Relaxed structures from a DFT study of interstitial C near the interface of SiO2 on 4H-SiC(1-100)

They can include metastable forms and reference structures, such as a clean host or a free molecule. Learned potentials proposed many of the starting structures, and made any amorphous part.

A periodic cell (C81H4O69Si112, charge +2), relaxed in r2SCAN:
266
Lattice="12.3112 0 0 0 10.0772 0 -0.1149 0.7693 25.09" pbc="T T T"
C 4.58 7.187 0.143
Si 7.608 5.159 0.176
Si 4.509 5.276 0.16
C 7.743 7.063 0.184
C 1.464 7.171 0.221
H 3.008 10.021 0.154
Si 10.727 5.135 0.341
Si 1.457 5.28 0.289
C 10.723 7.028 0.371
C 6.054 4.573 1.039
Si 6.14 7.769 1.029
Si 12.269 2.642 1.136
Si 6.069 2.688 1.118
Si 3.004 2.776 1.103
C 9.13 4.534 1.123
Si 3.029 7.755 1.108
C 6.139 9.651 1.141
Si 9.156 2.69 1.21
C 12.279 4.527 1.161
C 3.011 4.669 1.169
Si 9.187 7.753 1.182
Si 12.259 7.751 1.172
C 3.015 9.624 1.179
C 9.161 9.647 1.163
C 12.205 9.629 1.176
Si 1.47 0.188 2.014
Si 4.566 0.198 1.996
C 1.502 2.08 2.013
C 4.525 2.096 1.99
Si 7.633 0.185 2.069
Si 10.692 0.179 2.071
C 7.602 2.081 2.055
C 10.715 2.073 2.056
C 6.118 7.112 2.837
Si 3.015 5.245 2.926
Si 6.08 5.213 2.854
Si 9.148 5.206 2.9
Si 12.253 5.194 2.929
C 3.022 7.133 2.903
C 9.172 7.102 2.938
C 12.255 7.094 2.935
Si 1.481 2.701 3.791
Si 4.538 2.706 3.776
Si 7.613 2.701 3.809
Si 10.707 2.697 3.811
C 1.48 4.589 3.828
C 4.554 4.595 3.792
C 7.609 4.589 3.792
C 10.695 4.584 3.804
Si 1.481 7.741 3.801
Si 4.572 7.747 3.756
Si 7.627 7.73 3.793
Si 10.711 7.725 3.814
C 1.467 9.629 3.802
C 4.564 9.635 3.785
C 7.629 9.618 3.835
C 10.696 9.614 3.835
Si 3.016 0.179 4.663
Si 6.085 0.182 4.689
Si 9.163 0.176 4.709
Si 12.241 0.179 4.684
C 3.011 2.075 4.684
C 6.073 2.076 4.686
C 9.16 2.073 4.699
C 12.248 2.075 4.692
Si 1.467 5.22 5.592
Si 4.551 5.222 5.56
Si 7.614 5.221 5.568
Si 10.693 5.218 5.574
C 1.472 7.114 5.594
C 4.561 7.117 5.557
C 7.621 7.113 5.584
C 10.699 7.108 5.596
Si 3.003 2.702 6.445
Si 6.077 2.701 6.447
Si 3.022 7.734 6.449
Si 9.155 2.701 6.46
Si 12.234 2.701 6.454
C 3.013 4.59 6.482
C 6.074 4.588 6.463
C 9.158 4.59 6.472
C 12.226 4.588 6.482
Si 6.087 7.738 6.461
Si 9.16 7.735 6.473
Si 12.234 7.734 6.467
C 3.011 9.623 6.451
C 6.083 9.627 6.48
C 9.16 9.623 6.494
C 12.232 9.623 6.467
C 1.461 2.07 7.343
C 4.535 2.075 7.336
C 7.614 2.075 7.348
Si 1.465 10.254 7.305
Si 4.539 10.258 7.332
Si 10.701 10.261 7.35
C 10.697 2.08 7.361
Si 7.621 10.259 7.36
Si 6.074 5.222 8.225
Si 9.153 5.224 8.244
C 3.021 7.109 8.25
Si 3.011 5.216 8.257
Si 12.212 5.216 8.252
C 6.089 7.115 8.252
C 9.156 7.116 8.267
C 12.222 7.109 8.263
Si 1.443 2.701 9.096
Si 4.541 2.712 9.082
Si 7.608 2.705 9.106
Si 10.675 2.715 9.123
C 1.443 4.576 9.13
C 7.605 4.591 9.1
Si 1.467 7.72 9.097
Si 4.564 7.719 9.143
C 1.454 9.618 9.087
C 4.535 9.607 9.132
C 4.555 4.597 9.176
C 10.676 4.602 9.196
Si 7.621 7.743 9.15
Si 10.685 7.726 9.162
C 7.622 9.629 9.152
C 10.698 9.617 9.153
Si 2.983 10.256 9.917
Si 12.243 10.279 9.941
C 2.997 2.055 9.963
C 6.05 2.066 9.965
C 9.145 2.074 10.005
C 12.215 2.084 10.019
Si 6.068 10.26 9.995
Si 9.166 10.269 10.028
Si 7.6 5.233 10.842
Si 1.436 5.191 10.89
C 1.471 7.078 10.872
C 7.626 7.134 10.949
Si 4.592 5.207 10.988
Si 10.675 5.236 11.003
C 4.578 7.127 10.967
C 10.69 7.145 10.998
Si 3.001 2.664 11.7
Si 6.038 2.685 11.702
Si 9.153 2.679 11.77
Si 12.184 2.682 11.806
C 2.962 4.542 11.77
C 9.078 4.559 11.779
Si -0.02 7.716 11.772
Si 2.982 7.684 11.764
C 0.116 9.622 11.828
C 2.783 9.619 11.804
C 6.034 9.672 11.78
C 9.205 9.68 11.823
C 6.161 4.552 11.868
C 12.234 4.581 11.921
Si 6.117 7.79 11.864
Si 9.139 7.801 11.874
C 1.438 10.235 12.034
C 1.434 1.652 12.396
C 7.562 2.114 12.615
Si 4.473 10.292 12.649
C 4.49 2.108 12.688
C 10.684 2.057 12.694
Si 7.602 10.33 12.667
Si 10.766 10.272 12.761
O 8.668 4.951 13.154
O 3.11 6.939 13.234
O -0.009 7.067 13.279
Si 2.939 5.329 13.449
Si 7.129 4.455 13.543
O 6.364 7.505 13.496
O 8.957 7.572 13.509
Si 0.057 5.467 13.616
H 10.658 2.484 13.708
O 7.285 2.83 13.866
H 4.392 9.754 14.029
Si 1.774 1.335 14.115
O 1.528 5.082 14.185
O 7.586 9.74 14.181
Si 4.159 2.898 14.336
O 4.062 4.523 14.296
O 10.954 9.712 14.288
Si 7.655 8.112 14.353
O 1.714 9.932 14.606
O 2.595 2.447 14.823
O 11.379 5.164 14.849
O 6.548 5.054 14.889
O 4.957 2.397 15.615
O 2.927 7.819 15.799
O 7.718 7.88 15.943
Si 11.265 9.424 15.875
Si 1.816 8.981 15.982
O 0.282 8.474 16.088
Si 11.498 4.78 16.429
O 11.738 0.75 16.512
O 11.126 3.204 16.504
Si 6.3 5.255 16.481
O 5.275 6.525 16.56
O 9.995 8.842 16.638
Si 4.144 7.607 16.906
O 0.693 4.978 17.034
O 7.798 5.335 16.994
Si 4.532 2.97 17.097
O 3.187 3.874 17.095
O 4.754 9.118 17.148
O 2.341 10.055 17.073
O 10.427 5.596 17.299
Si 8.547 8.428 17.268
Si 11.845 2.073 17.411
O 5.707 4.03 17.38
O 1.088 2.475 17.61
Si 1.73 3.959 17.786
Si 3.76 10.196 17.901
O 4.338 1.629 17.984
Si 8.98 5.608 18.032
O 7.781 9.687 17.978
O 3.324 7.208 18.242
O 8.738 7.208 18.352
O 11.189 1.985 18.859
O 8.909 4.407 19.128
O 1.943 4.345 19.332
O 3.455 9.645 19.383
Si 8.038 10.229 19.527
Si 3.431 8.028 19.648
O 9.612 9.81 19.622
O 7.917 1.814 19.78
O 4.893 7.656 20.195
Si 8.613 3.269 20.293
O 11.715 8.153 20.305
Si 11.369 2.12 20.474
O 2.111 7.658 20.463
O 7.029 9.327 20.483
Si 10.698 9.364 20.737
Si 1.279 4.336 20.814
O 0.292 3.059 20.901
O 10.002 2.806 20.983
O 0.448 5.729 20.974
Si 0.631 7.341 21.038
Si 6.17 8.056 21.107
O 11.576 10.699 21.056
O 7.027 6.688 21.261
O 7.861 4.172 21.439
O 2.471 4.144 21.918
O 9.696 8.951 21.925
Si 7.861 5.632 22.177
O 9.301 6.401 22.382
O 5.51 8.341 22.548
O 0.602 7.871 22.551
Si 9.4 7.884 23.068
O 2.916 8.938 23.092
Si 2.739 4.5 23.473
Si 1.381 8.774 23.624
Si 4.452 8.922 23.602
O 4.084 5.415 23.743
O 7.324 5.445 23.707
O 0.742 10.287 23.667
O 4.923 10.494 23.726
O 7.612 0.89 23.838
O 10.461 0.864 23.869
O 1.443 5.404 23.882
O 8.012 8.231 23.888
H 10.676 5.477 24.027
O 10.667 8.139 24.051
Si 11.953 1.024 24.541
Si 6.137 1.115 24.532
O 2.843 3.251 24.55
Si 9.036 1.198 24.58
O 12.191 2.643 24.75
O 5.93 2.725 24.73
O 9.045 2.82 24.8

A periodic cell (C81H4O69Si112, charge -1, net moment 1 μB), relaxed in r2SCAN:
266
Lattice="12.3112 0 0 0 10.0772 0 -0.1149 0.7693 25.09" pbc="T T T"
C 4.589 7.192 0.14
Si 7.614 5.162 0.179
Si 4.515 5.28 0.166
C 7.751 7.066 0.184
C 1.47 7.175 0.223
H 3.012 10.024 0.155
Si 10.732 5.137 0.348
Si 1.462 5.284 0.297
C 10.73 7.03 0.371
C 6.059 4.576 1.039
Si 6.146 7.772 1.036
Si 12.274 2.643 1.143
Si 6.075 2.691 1.123
Si 3.009 2.779 1.107
C 9.135 4.536 1.123
Si 3.036 7.759 1.116
C 6.145 9.654 1.141
Si 9.162 2.692 1.214
C 12.284 4.53 1.163
C 3.017 4.673 1.17
Si 9.194 7.755 1.187
Si 12.264 7.754 1.18
C 3.02 9.627 1.179
C 9.168 9.65 1.163
C 12.211 9.632 1.177
Si 1.476 0.19 2.026
Si 4.57 0.2 2.006
C 1.508 2.083 2.012
C 4.53 2.1 1.988
Si 7.639 0.187 2.076
Si 10.698 0.181 2.081
C 7.608 2.084 2.052
C 10.72 2.076 2.055
C 6.123 7.115 2.835
Si 3.019 5.247 2.936
Si 6.084 5.216 2.864
Si 9.153 5.208 2.91
Si 12.258 5.196 2.94
C 3.027 7.136 2.902
C 9.178 7.105 2.936
C 12.26 7.097 2.935
Si 1.486 2.703 3.801
Si 4.542 2.707 3.785
Si 7.617 2.703 3.815
Si 10.712 2.699 3.821
C 1.485 4.592 3.828
C 4.558 4.598 3.791
C 7.613 4.592 3.79
C 10.699 4.587 3.803
Si 1.486 7.744 3.815
Si 7.632 7.733 3.803
Si 10.716 7.729 3.827
Si 4.575 7.75 3.77
C 1.471 9.632 3.801
C 4.567 9.638 3.783
C 7.634 9.621 3.829
C 10.702 9.617 3.834
Si 3.02 0.181 4.681
Si 6.09 0.184 4.699
Si 9.166 0.178 4.719
Si 12.247 0.18 4.702
C 3.016 2.078 4.681
C 6.078 2.079 4.679
C 9.163 2.076 4.692
C 12.253 2.078 4.689
Si 1.471 5.222 5.607
Si 4.551 5.224 5.574
Si 7.617 5.224 5.579
Si 10.699 5.22 5.588
C 1.476 7.117 5.593
C 4.562 7.121 5.555
C 7.625 7.116 5.579
C 10.705 7.112 5.595
Si 3.005 2.701 6.461
Si 6.078 2.701 6.457
Si 9.16 2.702 6.468
Si 12.24 2.7 6.47
C 3.015 4.592 6.481
C 6.078 4.591 6.458
C 9.161 4.593 6.468
C 12.231 4.59 6.481
Si 3.023 7.739 6.471
Si 6.09 7.744 6.472
Si 9.164 7.741 6.484
Si 12.24 7.739 6.489
C 3.013 9.627 6.451
C 6.088 9.631 6.468
C 9.164 9.627 6.483
C 12.237 9.627 6.466
C 1.464 2.073 7.34
C 4.542 2.078 7.327
C 7.617 2.077 7.339
C 10.696 2.084 7.348
Si 1.467 10.252 7.342
Si 4.543 10.258 7.351
Si 7.625 10.259 7.368
Si 10.704 10.261 7.371
Si 6.071 5.225 8.236
C 6.09 7.117 8.244
Si 3.011 5.218 8.276
Si 9.159 5.228 8.256
Si 12.218 5.219 8.271
C 3.022 7.109 8.251
C 9.161 7.119 8.26
C 12.226 7.11 8.265
Si 1.448 2.688 9.124
Si 4.53 2.705 9.097
Si 7.608 2.703 9.114
Si 10.687 2.71 9.133
C 1.446 4.579 9.134
C 7.607 4.593 9.09
Si 1.469 7.733 9.127
C 1.456 9.609 9.09
C 4.536 9.618 9.113
C 7.625 9.633 9.143
C 10.705 9.629 9.137
C 4.559 4.597 9.169
C 10.678 4.604 9.191
Si 4.563 7.737 9.152
Si 7.624 7.749 9.151
Si 10.69 7.746 9.174
C 3.008 2.058 9.953
C 6.055 2.067 9.954
C 9.144 2.076 9.989
C 12.207 2.085 9.998
Si 2.97 10.242 9.997
Si -0.047 10.265 10.03
Si 6.061 10.258 9.997
Si 9.18 10.268 10.03
Si 7.598 5.235 10.842
Si 1.442 5.206 10.913
C 1.472 7.098 10.894
C 7.627 7.136 10.936
Si 4.579 5.211 10.998
Si 10.689 5.243 11.014
C 4.58 7.131 10.957
C 10.691 7.153 10.993
Si 2.947 2.634 11.73
Si 6.015 2.667 11.709
Si 9.164 2.674 11.765
Si 12.231 2.66 11.813
C 2.969 4.544 11.764
C 9.079 4.559 11.764
Si 2.995 7.734 11.792
Si -0.027 7.77 11.8
Si 6.11 7.805 11.844
C 0.071 9.647 11.828
C 2.841 9.633 11.791
C 6.037 9.675 11.77
C 9.207 9.687 11.82
C 6.16 4.547 11.854
C 12.234 4.586 11.914
Si 9.145 7.816 11.861
C 1.455 10.359 11.954
C 1.439 1.706 12.389
C 7.563 2.111 12.598
Si 7.599 10.326 12.65
C 4.493 2.097 12.661
C 10.679 2.067 12.666
Si 4.444 10.28 12.688
Si 10.798 10.281 12.787
O 8.658 4.951 13.139
O 3.149 6.927 13.231
O -0.045 7.057 13.285
Si 2.959 5.318 13.449
Si 7.12 4.443 13.521
O 6.359 7.492 13.473
O 8.95 7.561 13.494
Si 0.067 5.457 13.606
H 10.68 2.489 13.679
O 7.298 2.828 13.855
H 4.556 9.778 14.071
O 1.538 5.124 14.191
O 7.581 9.728 14.17
Si 4.078 2.841 14.305
O 4.084 4.502 14.281
Si 7.644 8.103 14.325
Si 1.28 1.511 14.367
O 10.813 9.767 14.354
O 1.967 10.008 14.493
O 2.587 2.456 14.744
O 11.379 5.128 14.838
O 6.571 5.063 14.876
O 4.954 2.387 15.578
O 2.933 7.829 15.776
Si 1.885 9.092 15.803
O 7.681 7.845 15.922
Si 11.24 9.417 15.887
O 0.337 8.597 15.988
Si 11.465 4.712 16.401
O 11.045 3.154 16.516
Si 6.267 5.232 16.453
O 5.259 6.508 16.551
O 10.028 8.609 16.587
O 11.418 0.61 16.862
Si 4.123 7.601 16.867
Si 4.505 2.935 17.04
O 0.646 4.895 17.046
O 7.758 5.276 17.019
O 3.142 3.806 17.129
O 2.362 10.047 17.053
Si 8.565 8.354 17.22
O 4.776 9.088 17.16
O 10.4 5.545 17.283
Si 11.755 2.04 17.445
O 5.654 4.022 17.358
O 1.016 2.385 17.648
Si 1.675 3.862 17.777
O 7.842 9.65 17.944
Si 3.763 10.188 17.857
O 4.374 1.607 17.97
Si 8.961 5.565 18.015
O 3.331 7.19 18.232
O 8.702 7.159 18.354
O 11.145 2.174 18.939
O 8.911 4.387 19.153
O 1.871 4.262 19.339
O 3.473 9.648 19.363
Si 8.06 10.211 19.481
Si 3.441 8.036 19.607
O 9.635 9.821 19.622
O 7.923 1.795 19.767
O 4.892 7.652 20.195
Si 8.601 3.253 20.302
O 11.744 8.179 20.309
Si 11.337 2.172 20.535
O 2.139 7.672 20.468
O 7.047 9.317 20.453
Si 10.718 9.384 20.732
Si 1.26 4.334 20.827
O 0.464 5.751 20.976
Si 0.66 7.36 21.028
O 11.576 0.65 21.062
O 9.946 2.792 21.084
O 0.242 3.098 21.05
Si 6.171 8.063 21.084
O 7.022 6.695 21.27
O 7.822 4.169 21.437
O 2.48 4.163 21.917
O 9.719 8.944 21.92
Si 7.853 5.628 22.172
O 9.298 6.394 22.376
O 0.621 7.878 22.55
O 5.522 8.367 22.534
Si 9.409 7.879 23.06
O 2.926 8.952 23.1
Si 2.742 4.51 23.472
Si 1.391 8.779 23.629
Si 4.465 8.928 23.599
O 4.088 5.424 23.744
O 7.327 5.449 23.708
O 0.749 10.292 23.671
O 4.931 10.503 23.727
O 7.619 0.893 23.842
O 10.468 0.864 23.874
O 1.446 5.413 23.885
O 8.022 8.231 23.884
H 10.681 5.483 24.032
O 10.674 8.13 24.047
Si 11.96 1.026 24.549
Si 6.145 1.119 24.54
O 2.848 3.26 24.547
Si 9.044 1.2 24.586
O 5.937 2.729 24.729
O 12.196 2.646 24.751
O 9.053 2.822 24.8

A periodic cell (C81H4O69Si112, charge -2), relaxed in r2SCAN:
266
Lattice="12.3112 0 0 0 10.0772 0 -0.1149 0.7693 25.09" pbc="T T T"
C 4.59 7.191 0.139
Si 7.614 5.161 0.18
Si 4.515 5.279 0.168
C 7.752 7.066 0.183
C 1.471 7.175 0.224
H 3.013 10.024 0.154
Si 10.732 5.137 0.35
Si 1.462 5.284 0.299
C 10.73 7.029 0.371
C 6.059 4.575 1.038
Si 6.147 7.771 1.039
Si 12.274 2.642 1.145
Si 6.075 2.69 1.124
Si 3.009 2.778 1.109
C 9.134 4.535 1.122
Si 3.036 7.759 1.119
C 6.147 9.653 1.139
Si 9.162 2.69 1.215
C 12.284 4.529 1.162
C 3.017 4.673 1.169
Si 9.194 7.754 1.189
Si 12.264 7.753 1.183
C 3.021 9.627 1.178
C 9.167 9.649 1.161
C 12.211 9.631 1.176
Si 1.477 0.189 2.029
Si 4.57 0.199 2.008
C 1.508 2.082 2.01
C 4.531 2.099 1.986
Si 7.64 0.186 2.079
Si 10.697 0.18 2.083
C 7.608 2.083 2.051
C 10.72 2.075 2.054
C 6.124 7.114 2.834
Si 3.019 5.246 2.939
Si 6.085 5.215 2.868
Si 9.153 5.207 2.913
Si 12.258 5.195 2.943
C 3.027 7.134 2.901
C 9.177 7.104 2.934
C 12.26 7.096 2.934
Si 1.486 2.701 3.805
Si 4.542 2.706 3.789
Si 7.618 2.701 3.82
Si 10.711 2.698 3.824
C 1.485 4.591 3.826
C 4.558 4.597 3.789
C 7.613 4.59 3.79
C 10.699 4.586 3.802
Si 1.486 7.743 3.819
Si 4.575 7.749 3.774
Si 7.633 7.733 3.807
Si 10.716 7.728 3.831
C 1.471 9.631 3.799
C 4.569 9.637 3.779
C 7.635 9.62 3.828
C 10.701 9.616 3.83
Si 3.022 0.179 4.683
Si 6.09 0.182 4.704
Si 9.168 0.176 4.726
Si 12.245 0.179 4.705
C 3.016 2.076 4.679
C 6.078 2.078 4.679
C 9.163 2.075 4.693
C 12.252 2.076 4.687
Si 1.47 5.22 5.611
Si 4.551 5.223 5.578
Si 7.617 5.224 5.585
Si 10.698 5.22 5.593
C 1.475 7.115 5.591
C 4.563 7.119 5.553
C 7.625 7.115 5.578
C 10.704 7.11 5.594
C 3.016 9.626 6.442
Si 3.003 2.696 6.466
Si 6.076 2.699 6.462
Si 9.162 2.7 6.476
Si 12.24 2.696 6.475
C 3.015 4.588 6.478
C 6.078 4.589 6.457
C 9.16 4.592 6.468
C 12.23 4.587 6.479
Si 3.022 7.739 6.476
Si 6.089 7.745 6.476
Si 9.164 7.742 6.491
Si 12.239 7.74 6.495
C 6.087 9.63 6.467
C 9.167 9.628 6.484
C 12.233 9.626 6.458
C 1.464 2.067 7.337
C 4.541 2.077 7.326
C 7.617 2.075 7.339
C 10.697 2.083 7.35
Si 1.467 10.241 7.338
Si 4.54 10.254 7.362
Si 7.626 10.256 7.373
Si 10.711 10.257 7.391
Si 6.069 5.226 8.24
C 3.025 7.101 8.248
C 6.088 7.118 8.243
Si 3.012 5.216 8.278
Si 9.16 5.23 8.261
Si 12.214 5.218 8.274
C 9.162 7.121 8.261
C 12.221 7.103 8.262
Si 1.446 2.689 9.129
Si 4.524 2.698 9.103
Si 7.607 2.699 9.12
Si 10.692 2.704 9.141
C 1.445 4.582 9.13
C 7.605 4.591 9.089
Si 1.468 7.726 9.12
C 1.461 9.576 9.05
C 4.522 9.625 9.115
C 7.627 9.634 9.144
C 10.73 9.64 9.149
C 4.558 4.593 9.167
C 10.675 4.601 9.19
Si 4.558 7.748 9.155
Si 7.623 7.752 9.152
Si 10.696 7.764 9.179
C 3.002 2.061 9.951
C 6.052 2.065 9.954
C 9.144 2.075 9.99
C 12.211 2.095 10.002
Si 2.903 10.246 10.031
Si 6.05 10.254 9.995
Si 9.197 10.264 10.029
Si 0.057 10.279 10.1
Si 7.594 5.234 10.843
Si 1.439 5.212 10.913
C 1.466 7.102 10.893
C 7.624 7.134 10.935
Si 4.574 5.212 10.996
Si 10.685 5.246 11.013
C 4.579 7.127 10.953
C 10.684 7.15 10.991
Si 2.928 2.637 11.731
Si 6.004 2.66 11.712
Si 9.164 2.67 11.766
Si 12.24 2.667 11.817
C 2.968 4.549 11.759
C 9.075 4.556 11.761
Si 2.994 7.743 11.79
Si -0.038 7.777 11.807
Si 6.105 7.807 11.84
C 2.863 9.616 11.79
C 6.034 9.674 11.767
C 9.198 9.687 11.82
C 1.437 10.407 11.771
C 6.155 4.543 11.852
C 12.227 4.591 11.911
Si 9.144 7.819 11.857
C 0.025 9.627 11.861
C 1.437 1.725 12.419
C 7.558 2.108 12.595
Si 7.594 10.323 12.642
C 4.48 2.092 12.66
C 10.679 2.067 12.665
Si 4.432 10.269 12.687
Si 10.793 10.277 12.793
O 8.652 4.948 13.138
O 3.148 6.924 13.229
O -0.055 7.05 13.289
Si 2.955 5.317 13.444
Si 7.114 4.438 13.514
O 6.357 7.488 13.471
O 8.948 7.557 13.491
Si 0.064 5.453 13.598
H 10.682 2.486 13.678
O 7.297 2.825 13.856
H 4.584 9.784 14.074
O 1.534 5.121 14.188
O 7.574 9.727 14.166
Si 1.269 1.48 14.343
Si 4.049 2.83 14.303
O 4.072 4.495 14.283
Si 7.643 8.103 14.316
O 10.744 9.784 14.374
O 2.023 9.985 14.435
O 2.569 2.45 14.773
O 11.378 5.117 14.836
O 6.57 5.059 14.874
O 4.949 2.388 15.571
O 2.928 7.82 15.775
Si 1.896 9.104 15.757
O 7.687 7.844 15.917
Si 11.237 9.436 15.88
O 0.342 8.628 15.957
Si 11.464 4.701 16.394
Si 6.264 5.224 16.447
O 11.041 3.146 16.52
O 5.256 6.501 16.555
O 10.047 8.59 16.595
O 11.382 0.592 16.914
Si 4.117 7.594 16.86
Si 4.503 2.93 17.03
O 0.643 4.886 17.05
O 7.753 5.271 17.022
O 2.37 10.054 17.019
O 3.145 3.808 17.146
Si 8.578 8.349 17.209
O 4.776 9.077 17.161
O 10.4 5.536 17.28
Si 11.76 2.032 17.441
O 5.655 4.014 17.355
O 1.019 2.376 17.664
Si 1.673 3.854 17.778
Si 3.76 10.187 17.835
O 7.852 9.645 17.94
O 4.379 1.601 17.964
Si 8.961 5.563 18.008
O 3.329 7.182 18.231
O 8.702 7.155 18.351
O 11.151 2.194 18.942
O 8.911 4.388 19.154
O 1.864 4.262 19.343
O 3.456 9.65 19.345
Si 8.062 10.21 19.473
Si 3.437 8.041 19.594
O 9.637 9.827 19.626
O 7.923 1.795 19.763
O 4.888 7.666 20.191
Si 8.601 3.253 20.298
O 11.746 8.184 20.312
Si 11.336 2.179 20.534
O 2.141 7.676 20.467
O 7.05 9.318 20.451
Si 10.721 9.39 20.732
Si 1.257 4.337 20.829
O 0.463 5.755 20.981
Si 0.662 7.364 21.028
O 11.578 0.656 21.062
O 9.942 2.792 21.088
O 0.237 3.104 21.066
Si 6.169 8.067 21.08
O 7.015 6.695 21.267
O 7.82 4.17 21.435
O 2.479 4.167 21.918
O 9.723 8.947 21.921
Si 7.85 5.63 22.168
O 9.295 6.398 22.369
O 5.521 8.369 22.531
O 0.625 7.882 22.55
Si 9.409 7.88 23.059
O 2.927 8.955 23.102
Si 2.741 4.512 23.474
Si 1.392 8.78 23.633
Si 4.467 8.929 23.601
O 4.088 5.426 23.743
O 7.328 5.451 23.706
O 0.749 10.293 23.67
O 4.934 10.504 23.726
O 7.621 0.894 23.839
O 10.469 0.864 23.873
O 1.446 5.415 23.885
O 8.022 8.231 23.881
H 10.679 5.486 24.033
O 10.674 8.128 24.046
Si 6.147 1.118 24.542
O 2.848 3.261 24.545
Si 11.96 1.026 24.551
Si 9.044 1.199 24.588
O 12.195 2.646 24.75
O 5.939 2.728 24.728
O 9.053 2.822 24.799
